Relaxed surfaces of CuZnS2 (R3m)

Miller indices refer to the conventional cell with roughly a = 3.7 Å, c = 18.5 Å. A slab's termination, or an adsorbate's site, needn't be the most stable one. Unless it was free, the lattice is the bulk crystal's, which may come from another functional.

A (0001) slab (3 Cu, 6 S and 3 Zn atoms), relaxed in r2SCAN with the first 4 atoms held:
12
Lattice="3.7186 0 0 -1.8593 3.2204 0 0 0 30.2565" pbc="T T F"
Cu 0 2.147 13.207
S 0 0 13.902
Zn 0 0 16.225
S 1.859 1.073 17.049
Cu 0 0 7.511
S 1.859 1.073 7.695
Zn 1.859 1.073 10.078
S 0 2.147 10.902
Cu 1.859 1.073 19.333
S 0 2.147 20.015
Zn 0 2.147 22.414
S 0 0 23.138

A (01-18) slab (7 Cu, 14 S and 7 Zn atoms), relaxed in r2SCAN with the first 12 atoms held:
28
Lattice="3.7186 0 0 0 10.5552 0 0 0 25.439" pbc="T T F"
Zn 1.859 2.706 10.833
S 0 9.29 10.815
S 0 4.059 10.879
Cu 1.859 8.013 10.874
Zn 0 0.086 12.706
Cu 0 5.393 12.746
S 1.859 6.67 12.687
S 1.859 1.439 12.752
Cu 1.859 2.773 14.619
S 0 4.05 14.56
Zn 1.859 8.021 14.578
S 0 9.374 14.624
S 0 9.434 6.9
S 0 3.85 7.064
Zn 1.859 8.369 7.516
Cu 1.859 2.889 7.564
Zn 0 5.28 8.875
Cu 0 10.515 8.898
S 1.859 1.271 9.005
S 1.859 6.659 8.995
S 1.859 1.366 16.361
S 1.859 6.708 16.494
Cu 0 0.095 16.566
Zn 0 5.317 16.573
Zn 1.859 3.022 17.897
Cu 1.859 8.404 17.897
S 0 9.39 18.376
S 0 4.086 18.526

A (01-15) slab (6 Cu, 12 S and 6 Zn atoms), relaxed in r2SCAN with the first 8 atoms held:
24
Lattice="3.7186 0 0 1.8593 8.153 0 0 0 27.7903" pbc="T T F"
S 3.719 0.907 11.918
Cu 3.719 7.83 12.269
S 1.859 3.983 13.182
Zn 3.719 2.656 13.448
S 3.719 6.94 14.342
Cu 1.859 5.71 14.693
S 3.719 1.863 15.607
Zn 1.859 0.536 15.872
S 3.719 5.107 7.145
Cu 1.859 4.288 7.832
S 3.719 0.142 8.245
Zn 3.719 6.995 8.506
S 1.859 2.999 9.571
Cu 3.719 1.716 9.806
S 3.719 6.15 10.738
Zn 1.859 4.831 11.05
S 1.859 4.829 16.763
Cu 3.719 3.598 17.146
S 3.719 7.826 18.015
Zn 1.859 6.512 18.407
Cu 1.859 1.618 19.009
S 3.719 2.727 19.277
Zn 3.719 4.713 20.318
S 1.859 5.888 20.645

A (10-11) slab (10 Cu, 20 S and 10 Zn atoms), relaxed in r2SCAN with the first 16 atoms held:
40
Lattice="6.5018 0 0 2.1268 7.1265 0 0 0 28.824" pbc="T T F"
Zn 4.272 0.665 11.837
Zn 5.336 4.229 11.837
S 2.079 1.32 12.237
S 3.142 4.883 12.237
Cu 2.132 3.244 13.414
Cu 3.195 6.808 13.414
S 5.404 0.328 13.81
S 6.468 3.891 13.81
Zn 5.336 2.288 15.009
Zn 6.399 5.852 15.009
S 3.142 2.943 15.41
S 4.205 6.506 15.41
Cu 2.132 1.304 16.587
Cu 3.195 4.867 16.587
S 6.468 1.95 16.982
S 7.531 5.514 16.982
S 4.109 0.713 7.122
S 5.173 4.278 7.122
Cu 5.939 0.149 8.029
Cu 7.012 3.748 8.032
Zn 4.326 2.59 8.423
Zn 5.383 6.155 8.425
S 2.184 3.227 9.198
S 3.245 6.794 9.199
Cu 1.026 1.635 10.271
Cu 2.089 5.196 10.267
S 5.348 2.285 10.58
S 6.409 5.848 10.581
Zn 5.34 0.348 18.144
Zn 6.354 3.923 18.163
S 3.154 1.018 18.521
S 4.158 4.557 18.64
Cu 3.125 2.91 19.787
Cu 4.337 6.495 19.762
S 0 0.002 20.17
S 7.343 3.635 20.342
Zn 5.861 2.028 20.904
Zn 6.969 5.791 20.879
S 3.783 1.923 21.806
S 5.318 7.02 21.821
